Relaxed structures from a DFT study of an O vacancy near the interface of amorphous Al2O3 on amorphous InGa3Zn2O8

They can include metastable forms and reference structures, such as a clean host or a free molecule. Learned potentials proposed many of the starting structures, and made any amorphous part.

A periodic cell (Al52Ga30In10O157Zn20), relaxed in r2SCAN:
269
Lattice="11 0 0 0 11 0 0 0 25.3497" pbc="T T T"
O 0.219 9.95 0.192
Ga 8.39 3.816 0.282
In 2.436 3.854 0.464
Zn 7.434 0.295 0.584
Zn 3.717 0.595 0.662
Ga 9.461 9.091 0.831
Ga 5.402 4.86 0.991
O 3.677 5.514 1.001
O 8.925 5.422 1.102
Ga 3.069 7.281 1.137
O 5.743 3.03 1.183
In 10.903 6.163 1.271
O 1.31 7.799 1.292
O 3.025 2.233 1.649
O 9.028 2.787 1.667
O 3.207 10.05 1.683
O 0.327 0.926 1.774
Zn 10.947 2.82 1.803
Zn 1.322 9.966 1.906
O 8.89 10.543 2.001
O 6.166 0.289 2.098
O 0.873 4.436 2.254
O 9.726 7.808 2.27
Ga 5.982 1.995 2.663
O 5.892 5.509 2.672
Zn 8.204 6.399 2.681
O 3.886 7.749 2.72
O 7.061 7.982 2.731
Ga 10.122 0.339 3.179
Zn 8.703 3.64 3.339
Ga 2.797 1.986 3.443
Ga 5.548 7.267 3.384
Ga 3.79 9.819 3.404
In 7.226 9.95 3.365
O 0.277 9.833 3.594
O 0.856 6.681 3.787
O 7.248 2.431 3.9
O 4.61 2.517 3.869
Ga 10.623 8.058 3.893
Zn 4.757 4.567 3.951
O 2.813 0.3 4.079
Ga 1.239 4.774 4.054
O 9.948 1.896 4.248
O 8.6 5.284 4.241
O 5.378 9.651 4.314
Zn 2.667 7.122 4.374
O 1.726 2.934 4.545
O 3.059 5.23 4.638
O 8.652 10.675 4.774
O 2.93 8.884 4.998
Zn 1.548 10.315 5.105
Ga 8.245 1.506 5.197
O 5.184 7.172 5.183
Ga 5.421 2.424 5.597
O 5.852 4.239 5.605
O 9.957 7.979 5.579
O 0.454 4.692 5.776
Zn 10.627 2.903 5.883
O 6.589 1.079 6.045
Ga 4.611 8.831 5.964
In 7.774 5.014 6.19
O 8.669 2.876 6.475
In 2.372 3.868 6.547
Zn 4.762 5.83 6.452
Zn 10.702 6.336 6.553
In 9.082 9.572 6.636
O 3.969 2.419 6.737
O 0.528 10.286 6.685
O 4.506 10.434 6.957
O 7.039 9.132 7.137
O 0.893 2.463 7.423
O 1.297 7.06 7.422
Ga 6.292 10.795 7.398
O 9.164 5.739 7.485
Zn 1.487 0.608 7.709
O 6.297 5.962 7.663
O 3.577 5.09 7.76
O 4.199 8.02 7.752
Ga 0.816 8.746 7.778
O 8.765 0.246 8.028
Ga 4.386 1.912 8.452
In 7.997 2.237 8.478
O 10.07 8.889 8.483
Ga 3.829 9.771 8.636
O 6.084 1.184 8.672
Zn 2.837 6.713 8.68
In 6.172 7.813 8.75
O 3.096 0.71 8.88
O 2.016 9.462 8.926
Ga 5.454 4.817 8.992
Ga 0.342 2.721 9.209
O 7.119 3.998 9.221
Zn 8.767 5.12 9.245
O 9.627 3.219 9.53
O 5.472 9.713 9.574
O 0.213 0.855 9.694
O 4.477 3.286 9.666
Ga 9.557 10.89 9.724
O 1.593 3.953 9.807
Ga 9.48 7.912 9.924
O 4.854 6.311 9.965
O 7.749 7.351 10.009
Zn 1.851 0.001 10.337
O 10.019 6.229 10.403
Zn 6.279 0.237 10.54
O 8.185 0.973 10.545
O 2.09 6.934 10.61
Ga 3.059 3.361 10.816
O 9.803 9.468 11.005
In 0.735 5.408 11.144
O 2.971 9.826 11.337
O 2.435 1.771 11.528
In 9.099 2.57 11.632
Zn 7.864 6.292 11.726
Ga 4.451 6.367 11.756
Ga 2.187 8.297 11.874
O 10.98 3.495 11.988
O 3.527 4.683 12.045
O 5.321 1.031 12.059
O 8.249 4.457 12.207
O 6.094 6.865 12.449
Zn 3.638 0.229 12.478
Ga 1.044 1.596 12.781
Ga 9.859 9.101 12.841
O 10.269 1.092 12.852
O 3.495 7.472 12.958
O 8.529 7.806 13.013
O 0.65 8.336 13.027
O 0.616 5.632 13.292
Ga 6.184 1.863 13.405
O 1.942 0.111 13.501
Ga 6.764 8.231 13.533
O 8.025 2.118 13.673
O 5.993 3.674 13.713
Al 0.035 4.045 13.686
Zn 4.119 4.128 13.75
O 6.611 10.026 13.794
Al 7.827 4.077 13.871
O 1.262 2.851 14.102
Al 0.723 7.048 14.274
O 9.724 10.018 14.445
Ga 9.454 0.94 14.59
O 9.559 4.042 14.656
Al 3.757 7.491 14.763
O 7.514 5.588 14.857
O 4.226 5.703 15.017
O 5.541 1.362 15.136
O 5.783 7.62 15.104
O 3.366 9.288 15.078
Al 2.01 10.48 15.103
O 2.118 6.784 15.277
Al 6.517 10.856 15.312
O 10.377 7.271 15.366
O 3.323 3.411 15.5
Al 5.888 5.8 15.648
Al 8.815 6.487 15.74
O 8.103 0.376 15.943
Al 1.481 2.491 15.855
Al 2.59 5.107 15.862
Al 9.983 8.993 15.927
O 10.559 1.892 15.953
O 0.715 9.662 16.048
O 2.336 0.93 16.059
O 8.308 8.204 16.117
Al 4.838 2.702 16.171
O 0.898 4.272 16.17
Al 9.879 3.568 16.426
O 5.847 4.142 16.521
O 5.777 9.829 16.516
Al 6.62 8.231 16.734
Al 4.11 9.376 16.683
O 8.157 2.899 17.029
O 9.043 5.199 16.995
O 4.147 7.684 17.061
O 6.707 6.402 17.229
Al 7.355 4.451 17.413
Al 8.085 1.222 17.498
O 2.743 5.293 17.609
O 4.422 1.96 17.688
O 3.024 10.191 17.701
O 1.653 2.514 17.817
Al 1.236 9.635 17.762
Al 2.805 1.025 17.919
Al 2.928 6.97 18.083
O 10.416 3.474 18.244
Al 1.264 4.34 18.191
O 1.507 7.976 18.235
O 10.302 9.131 18.151
O 6.656 0.643 18.368
O 9.461 0.809 18.543
O 6.931 8.597 18.462
O 1.022 0.191 18.61
Al 0.037 1.802 18.567
O 0.25 5.77 18.572
Al 9.592 5.11 18.919
Al 7.349 6.9 18.955
Al 10.859 7.47 18.953
O 7.532 4.885 19.142
O 9.098 6.909 19.083
Al 5.261 1.624 19.254
Al 6.529 10.121 19.394
Al 9.58 10.237 19.393
O 3.519 0.941 19.696
O 3.519 6.763 19.737
O 1.985 4.23 20.034
O 4.992 9.326 19.956
O 6.032 2.993 20.189
O 0.596 1.875 20.271
O 6.135 6.63 20.288
O 8.066 9.974 20.299
Al 1.157 0.133 20.471
Al 6.279 4.777 20.597
O 9.902 4.784 20.637
Al 4.764 7.714 20.573
O 2.296 9.692 20.633
O 5.861 0.527 20.654
O 0.285 7.523 20.686
Al 3.936 10.538 20.726
Al 2.997 5.456 20.798
O 10.578 10.365 20.812
Al 1.43 3.023 21.233
Al 6.764 1.873 21.547
O 4.487 4.774 21.509
Al 0.175 5.818 21.483
Al 1.807 8.146 21.58
O 8.431 2.593 21.862
O 1.898 6.249 21.906
O 3.762 8.026 22.021
Al 9.002 4.329 22.109
O 7.288 4.993 22.104
Al 7.937 9.946 22.056
O 1.228 0.412 22.254
O 2.842 2.492 22.251
O 0.529 3.97 22.38
O 4.031 10.919 22.497
Al 10.825 10.282 22.642
O 7.476 0.52 22.743
Al 4.251 3.458 22.698
O 6.483 9.224 22.672
O 5.772 2.602 22.843
O 9.955 5.996 22.769
O 9.336 9.159 22.768
Al 2.649 0.876 23.079
O 0.947 8.851 23.057
Al 8.73 1.735 23.453
Al 9.479 7.509 23.466
Al 5.475 10.62 23.504
Al 6.777 5.775 23.601
Al 4.148 7.963 23.721
O 10.147 0.664 23.82
O 9.349 3.677 23.922
O 7.853 7.108 23.939
O 5.437 6.816 23.993
Al 0.115 4.01 24.065
Al 6.681 8.401 24.317
O 4.142 3.547 24.461
O 5.071 9.228 24.591
O 2.197 0.61 24.718
Al 5.813 2.552 24.711
O 2.752 7.826 24.708
O 5.266 0.84 24.789
Al 1.028 8.423 24.838
O 7.636 2.028 24.881
O 6.695 4.58 24.915
O 0.958 5.224 24.991
O 10.333 7.703 24.98
O 0.596 2.655 25.119
Al 0.465 0.809 25.226
O 7.801 9.42 25.295

A periodic cell (Al52Ga30In10O157Zn20, charge +2), relaxed in HSE06:
269
Lattice="11 0 0 0 11 0 0 0 25.3497" pbc="T T T"
O 0.218 9.941 0.203
Ga 8.385 3.811 0.272
In 2.454 3.835 0.404
Zn 7.297 0.253 0.53
Zn 3.707 0.592 0.634
Ga 9.454 9.091 0.831
Ga 5.405 4.861 0.988
O 3.675 5.485 0.982
O 8.913 5.412 1.118
Ga 3.068 7.244 1.115
O 5.747 3.033 1.186
In 10.876 6.165 1.223
O 1.312 7.766 1.283
O 3.007 2.252 1.645
O 0.325 0.949 1.743
O 9.032 2.801 1.674
Zn 10.952 2.85 1.719
O 3.204 10.093 1.727
Zn 1.324 9.931 1.88
O 8.885 10.515 2.046
O 6.166 0.287 2.148
O 0.8 4.475 2.27
O 9.733 7.8 2.267
Ga 5.984 2.003 2.66
O 5.867 5.536 2.665
Zn 8.205 6.388 2.691
O 3.884 7.739 2.69
O 7.086 7.967 2.827
Ga 10.145 0.37 3.111
Zn 8.669 3.626 3.332
Ga 2.8 1.994 3.433
Ga 5.529 7.299 3.404
Ga 3.792 9.85 3.429
In 7.232 9.942 3.373
O 0.271 9.855 3.578
O 7.232 2.412 3.922
O 4.611 2.538 3.856
Zn 4.753 4.591 3.948
O 0.838 6.712 3.857
Ga 10.613 8.085 3.884
Ga 1.214 4.795 4.039
O 2.843 0.331 4.123
O 9.923 1.823 4.281
O 8.558 5.25 4.258
Zn 2.678 7.12 4.327
O 5.378 9.582 4.306
O 1.716 2.936 4.527
O 3.034 5.217 4.582
O 8.556 10.636 4.856
O 2.919 8.886 4.978
Zn 1.54 10.317 5.081
Ga 8.22 1.468 5.209
O 5.119 7.133 5.196
Ga 5.414 2.427 5.574
O 5.847 4.239 5.609
O 9.921 8.013 5.561
O 0.42 4.67 5.749
Zn 10.601 2.889 5.885
Ga 4.568 8.794 5.967
O 6.554 1.085 6.065
In 7.747 4.97 6.188
O 8.651 2.835 6.487
In 2.337 3.834 6.483
Zn 4.726 5.799 6.509
Zn 10.677 6.342 6.505
O 3.977 2.44 6.724
In 9.041 9.554 6.656
O 0.534 10.306 6.669
O 4.485 10.401 6.946
O 7.031 9.139 7.192
O 0.897 2.459 7.425
O 9.139 5.71 7.432
O 1.223 7.103 7.413
Ga 6.248 10.787 7.399
Zn 1.474 0.593 7.748
O 3.404 5.108 7.674
O 6.264 5.916 7.702
O 4.186 8.005 7.776
Ga 0.788 8.786 7.771
O 8.802 0.245 8.034
Ga 4.397 1.939 8.431
In 8.032 2.199 8.5
O 10.047 8.905 8.477
Zn 2.745 6.686 8.649
Ga 3.821 9.766 8.635
O 6.089 1.194 8.663
In 6.144 7.8 8.774
O 3.123 0.734 8.868
O 2.003 9.517 8.891
Ga 5.573 4.81 9.104
Ga 0.376 2.719 9.219
O 7.195 3.964 9.236
Zn 8.842 5.101 9.219
O 9.662 3.196 9.518
O 5.472 9.728 9.55
O 4.479 3.329 9.623
O 0.245 0.849 9.668
Ga 9.588 10.898 9.725
O 1.598 3.949 9.839
Ga 9.464 7.92 9.921
O 4.897 6.283 10.001
O 7.748 7.332 9.981
O 10.053 6.246 10.344
Zn 1.911 0.046 10.358
Zn 6.281 0.253 10.539
O 8.218 0.989 10.526
O 2.075 6.92 10.599
Ga 3.08 3.371 10.821
O 9.794 9.474 10.986
In 0.72 5.41 11.164
O 2.977 9.802 11.325
O 2.447 1.774 11.519
In 9.126 2.575 11.654
Zn 7.854 6.306 11.748
Ga 4.47 6.355 11.791
Ga 2.198 8.275 11.876
O 10.974 3.526 11.993
O 3.579 4.662 12.048
O 5.34 1.019 12.065
O 8.249 4.457 12.185
Zn 3.681 0.168 12.504
O 6.099 6.895 12.452
O 10.309 1.103 12.838
Ga 1.087 1.583 12.812
Ga 9.871 9.099 12.835
O 3.493 7.455 12.963
O 8.522 7.837 12.972
O 0.647 8.319 12.998
O 0.621 5.633 13.283
Ga 6.207 1.85 13.418
O 1.985 0.1 13.507
O 8.05 2.104 13.629
Ga 6.772 8.244 13.556
O 6.021 3.661 13.694
Al 0.052 4.046 13.704
Zn 4.153 4.125 13.774
O 6.605 10.037 13.803
Al 7.84 4.085 13.859
O 1.29 2.859 14.095
Al 0.724 7.045 14.272
O 9.738 10.025 14.424
Ga 9.467 0.946 14.582
O 9.56 4.032 14.644
O 7.527 5.596 14.843
Al 3.757 7.482 14.791
O 4.241 5.703 15.019
O 5.555 1.365 15.135
O 5.799 7.621 15.108
O 3.378 9.286 15.067
Al 2.027 10.477 15.12
O 2.118 6.767 15.265
O 10.367 7.275 15.34
Al 6.524 10.855 15.329
O 3.34 3.412 15.501
Al 5.904 5.804 15.65
Al 8.81 6.49 15.758
O 8.113 0.385 15.931
O 10.565 1.895 15.92
Al 1.483 2.493 15.858
Al 2.596 5.099 15.866
Al 9.992 8.995 15.909
O 0.718 9.657 16.038
O 2.34 0.936 16.055
O 0.902 4.266 16.149
O 8.319 8.218 16.108
Al 4.848 2.702 16.183
Al 9.884 3.562 16.422
O 5.865 4.141 16.511
O 5.781 9.821 16.523
Al 6.639 8.232 16.737
Al 4.115 9.365 16.677
O 8.172 2.895 17.026
O 9.054 5.191 16.988
O 4.122 7.666 17.022
O 6.733 6.404 17.215
Al 7.37 4.443 17.409
Al 8.099 1.22 17.495
O 2.735 5.288 17.607
O 4.431 1.954 17.691
O 3.018 10.184 17.676
O 1.655 2.51 17.811
Al 1.231 9.628 17.758
Al 2.811 1.018 17.917
Al 2.921 6.964 18.077
O 10.312 9.128 18.148
O 10.429 3.471 18.238
Al 1.264 4.334 18.195
O 1.506 7.972 18.236
O 6.67 0.639 18.364
O 9.479 0.807 18.53
O 6.932 8.585 18.465
O 1.032 0.184 18.61
Al 0.051 1.799 18.571
O 0.255 5.763 18.584
Al 9.597 5.108 18.917
Al 7.355 6.888 18.954
Al 10.861 7.466 18.953
O 7.531 4.881 19.135
O 9.103 6.901 19.071
Al 5.272 1.612 19.253
Al 6.539 10.116 19.39
Al 9.595 10.239 19.382
O 3.537 0.924 19.688
O 3.527 6.76 19.726
O 1.991 4.226 20.03
O 5.003 9.322 19.957
O 6.038 2.986 20.197
O 0.611 1.864 20.27
O 6.138 6.619 20.285
O 8.081 9.98 20.287
Al 1.163 0.123 20.468
Al 6.281 4.772 20.593
O 9.888 4.781 20.639
Al 4.771 7.707 20.565
O 2.302 9.686 20.642
O 5.881 0.522 20.652
O 0.279 7.519 20.688
Al 3.941 10.526 20.722
Al 3.002 5.455 20.788
O 10.584 10.359 20.807
Al 1.438 3.021 21.222
Al 6.764 1.873 21.541
O 4.486 4.766 21.508
Al 0.176 5.811 21.467
Al 1.806 8.133 21.57
O 8.429 2.577 21.882
O 1.899 6.245 21.89
O 3.769 8.015 22.016
Al 7.945 9.941 22.037
Al 8.998 4.319 22.108
O 7.285 4.981 22.111
O 2.839 2.484 22.249
O 1.224 0.397 22.255
O 0.529 3.965 22.364
O 4.048 10.93 22.492
Al 10.828 10.269 22.627
Al 4.256 3.441 22.677
O 6.498 9.21 22.651
O 7.453 0.5 22.766
O 5.771 2.583 22.847
O 9.976 5.981 22.78
O 9.337 9.159 22.768
Al 2.65 0.866 23.058
O 0.943 8.837 23.057
Al 9.489 7.505 23.448
Al 8.722 1.721 23.461
Al 5.516 10.634 23.463
Al 6.777 5.781 23.596
Al 4.162 7.985 23.711
O 10.146 0.656 23.824
O 9.351 3.679 23.934
O 7.864 7.106 23.926
Al 0.112 4.022 24.038
O 5.451 6.836 24.015
Al 6.689 8.398 24.291
O 4.146 3.519 24.449
O 5.093 9.251 24.565
O 2.202 0.608 24.704
Al 5.819 2.552 24.701
O 2.772 7.851 24.717
O 5.318 0.819 24.816
Al 1.03 8.416 24.825
O 7.637 2.036 24.889
O 6.688 4.596 24.926
O 0.966 5.205 24.997
O 10.328 7.706 24.977
O 0.613 2.66 25.092
Al 0.467 0.805 25.195
O 7.79 9.403 25.319

A periodic cell (Al52Ga30In10O157Zn20, charge +2), relaxed in HSE06:
269
Lattice="11 0 0 0 11 0 0 0 25.3497" pbc="T T T"
O 7.923 9.497 0.039
O 0.247 9.917 0.233
Ga 8.396 3.818 0.277
In 2.46 3.815 0.403
Zn 7.631 0.386 0.654
Zn 3.651 0.651 0.687
Ga 5.394 4.805 0.904
Ga 9.548 9.087 0.896
O 3.662 5.438 1.027
O 5.751 2.969 1.145
Ga 3.074 7.209 1.091
O 8.975 5.379 1.184
In 10.917 6.146 1.274
O 1.325 7.762 1.289
O 3.003 2.264 1.683
O 9 2.752 1.661
Zn 10.935 2.839 1.747
O 3.238 10.095 1.731
O 0.35 0.945 1.768
Zn 1.365 9.885 1.898
O 6.289 0.293 2.116
O 8.964 10.524 2.102
O 0.805 4.444 2.316
O 9.772 7.796 2.314
O 5.885 5.489 2.603
O 3.91 7.729 2.65
Ga 6.026 1.988 2.65
Zn 8.237 6.394 2.711
O 7.1 7.967 2.793
Ga 10.22 0.36 3.179
Zn 8.666 3.642 3.312
Ga 5.553 7.239 3.324
Ga 3.827 9.861 3.431
In 7.268 9.933 3.387
Ga 2.824 1.996 3.47
O 0.328 9.835 3.609
O 7.262 2.409 3.928
O 4.649 2.511 3.854
Zn 4.785 4.561 3.91
O 0.891 6.697 3.851
Ga 10.666 8.067 3.927
O 2.856 0.327 4.131
Ga 1.26 4.785 4.074
O 9.974 1.831 4.304
O 8.575 5.248 4.271
Zn 2.736 7.115 4.296
O 5.412 9.659 4.316
O 1.764 2.942 4.577
O 3.092 5.216 4.609
O 8.602 10.635 4.873
O 2.968 8.879 4.957
O 5.165 7.158 5.128
Zn 1.594 10.299 5.121
Ga 8.261 1.474 5.214
Ga 5.449 2.429 5.578
O 5.87 4.24 5.588
O 9.97 7.996 5.595
O 0.484 4.68 5.793
Zn 10.625 2.915 5.917
Ga 4.624 8.809 5.941
O 6.599 1.102 6.087
In 7.759 4.977 6.208
Zn 4.751 5.833 6.431
O 8.685 2.835 6.495
In 2.386 3.833 6.534
Zn 10.714 6.33 6.567
O 4.014 2.432 6.735
In 9.077 9.548 6.677
O 0.571 10.276 6.694
O 4.511 10.409 6.937
O 7.054 9.141 7.181
O 1.292 7.068 7.442
Ga 6.274 10.786 7.394
O 0.913 2.47 7.455
O 9.166 5.689 7.451
O 6.275 5.963 7.648
O 3.545 5.082 7.714
O 4.213 8.01 7.731
Zn 1.453 0.597 7.771
Ga 0.826 8.749 7.798
O 8.821 0.234 8.06
Ga 4.408 1.909 8.445
In 8.019 2.199 8.496
O 10.076 8.85 8.466
Ga 3.836 9.759 8.615
O 6.096 1.165 8.679
Zn 2.826 6.684 8.683
In 6.157 7.798 8.761
O 3.123 0.708 8.86
O 2.033 9.477 8.925
Ga 5.465 4.813 8.985
O 7.125 3.977 9.113
Ga 0.356 2.73 9.242
Zn 8.784 5.111 9.235
O 9.632 3.196 9.532
O 4.466 3.297 9.636
O 5.471 9.705 9.556
O 0.247 0.851 9.681
O 1.593 3.956 9.839
Ga 9.58 10.917 9.763
Ga 9.47 7.905 9.92
O 4.851 6.288 9.958
O 7.756 7.298 9.961
Zn 1.922 0.033 10.363
O 10.051 6.233 10.354
O 8.202 0.992 10.543
Zn 6.269 0.234 10.554
O 2.094 6.913 10.624
Ga 3.07 3.359 10.825
O 9.781 9.468 10.982
In 0.722 5.413 11.174
O 2.975 9.801 11.357
O 2.43 1.766 11.517
In 9.116 2.575 11.668
Zn 7.834 6.303 11.748
Ga 4.438 6.358 11.762
Ga 2.192 8.276 11.897
O 10.969 3.522 11.997
O 3.562 4.661 12.042
O 5.323 1.019 12.067
O 8.226 4.452 12.173
O 6.072 6.909 12.412
Zn 3.67 0.167 12.53
O 10.292 1.098 12.836
Ga 1.069 1.581 12.809
Ga 9.852 9.093 12.837
O 3.483 7.446 12.974
O 8.497 7.839 12.96
O 0.629 8.315 13.002
O 0.609 5.631 13.291
Ga 6.189 1.856 13.416
O 1.964 0.104 13.514
Ga 6.742 8.245 13.537
O 8.033 2.103 13.629
O 6.007 3.666 13.688
Al 0.044 4.043 13.713
Zn 4.138 4.129 13.771
O 6.585 10.038 13.792
Al 7.826 4.085 13.853
O 1.279 2.851 14.096
Al 0.706 7.043 14.28
O 9.719 10.024 14.421
Ga 9.45 0.944 14.583
O 9.543 4.023 14.636
O 7.514 5.602 14.823
Al 3.743 7.48 14.801
O 4.223 5.697 15.023
O 5.537 1.366 15.131
O 5.777 7.616 15.091
O 3.353 9.288 15.069
Al 2.006 10.482 15.125
O 2.1 6.764 15.273
O 10.344 7.28 15.34
Al 6.507 10.854 15.32
O 3.326 3.407 15.5
Al 5.892 5.793 15.637
Al 8.785 6.497 15.758
O 8.096 0.382 15.93
O 10.549 1.892 15.92
Al 1.466 2.489 15.86
Al 2.58 5.091 15.862
Al 9.97 9 15.912
O 0.696 9.668 16.041
O 2.327 0.937 16.063
O 0.881 4.261 16.136
O 8.295 8.225 16.102
Al 4.832 2.698 16.187
Al 9.866 3.561 16.419
O 5.857 4.134 16.502
O 5.756 9.822 16.505
Al 6.608 8.229 16.717
Al 4.09 9.373 16.679
O 8.159 2.89 17.027
O 9.034 5.188 16.975
O 4.1 7.668 17.01
O 6.721 6.398 17.194
Al 7.357 4.438 17.407
Al 8.081 1.215 17.495
O 2.716 5.281 17.602
O 4.423 1.957 17.701
O 3.001 10.193 17.687
O 1.636 2.514 17.815
Al 1.212 9.642 17.76
Al 2.801 1.029 17.928
Al 2.89 6.963 18.058
O 10.296 9.136 18.141
O 10.411 3.479 18.239
Al 1.238 4.34 18.192
O 1.49 7.985 18.225
O 6.655 0.629 18.363
O 6.876 8.573 18.442
O 9.455 0.808 18.54
O 0.234 5.782 18.535
O 1.006 0.191 18.624
Al 0.028 1.806 18.58
Al 9.584 5.129 18.904
Al 7.334 6.892 18.936
Al 10.847 7.474 18.94
O 9.084 6.92 19.047
O 7.529 4.893 19.127
Al 5.27 1.609 19.268
Al 6.51 10.106 19.379
Al 9.569 10.23 19.379
O 3.522 0.938 19.697
O 3.486 6.759 19.711
O 1.942 4.247 20.03
O 4.976 9.322 19.956
O 6.075 2.974 20.183
O 0.585 1.878 20.282
O 6.109 6.618 20.258
O 8.052 9.897 20.252
Al 1.121 0.129 20.478
Al 4.739 7.697 20.526
Al 6.269 4.768 20.584
O 9.911 4.851 20.627
O 2.272 9.697 20.637
O 5.864 0.51 20.663
O 0.278 7.531 20.677
Al 3.92 10.532 20.716
Al 2.984 5.45 20.781
O 10.536 10.362 20.824
Al 1.407 3.045 21.229
O 4.465 4.708 21.439
Al 6.837 1.876 21.525
Al 0.17 5.853 21.485
Al 1.795 8.158 21.567
O 8.46 2.744 21.859
O 1.902 6.269 21.903
O 3.791 8.025 22.007
Al 7.97 10.011 21.997
Al 8.99 4.427 22.09
O 7.27 5.045 22.094
O 1.176 0.414 22.258
O 2.816 2.506 22.263
O 0.521 4.005 22.384
O 7.78 0.625 22.53
O 3.933 10.882 22.502
Al 4.276 3.434 22.678
Al 10.795 10.277 22.652
O 5.783 2.538 22.837
O 9.91 6.02 22.778
O 9.29 9.148 22.792
O 6.516 9.451 22.795
Al 2.592 0.896 23.061
O 0.92 8.848 23.059
Al 8.812 1.804 23.399
Al 9.401 7.509 23.492
Al 6.697 5.747 23.594
Al 5.21 10.44 23.595
Al 4.136 7.682 23.683
O 10.181 0.674 23.879
O 5.122 6.31 23.863
O 7.705 7.159 23.944
O 9.376 3.687 23.973
Al 0.126 4.018 24.065
Al 6.842 8.618 24.359
O 4.165 3.447 24.464
O 5.096 8.925 24.606
O 2.191 0.609 24.713
Al 5.811 2.406 24.677
O 2.731 7.775 24.686
O 5.22 0.708 24.804
O 7.644 1.986 24.832
Al 1.017 8.385 24.811
O 6.779 4.614 24.967
O 0.972 5.209 25.018
O 10.301 7.688 24.992
O 0.635 2.664 25.123
Al 0.473 0.801 25.228
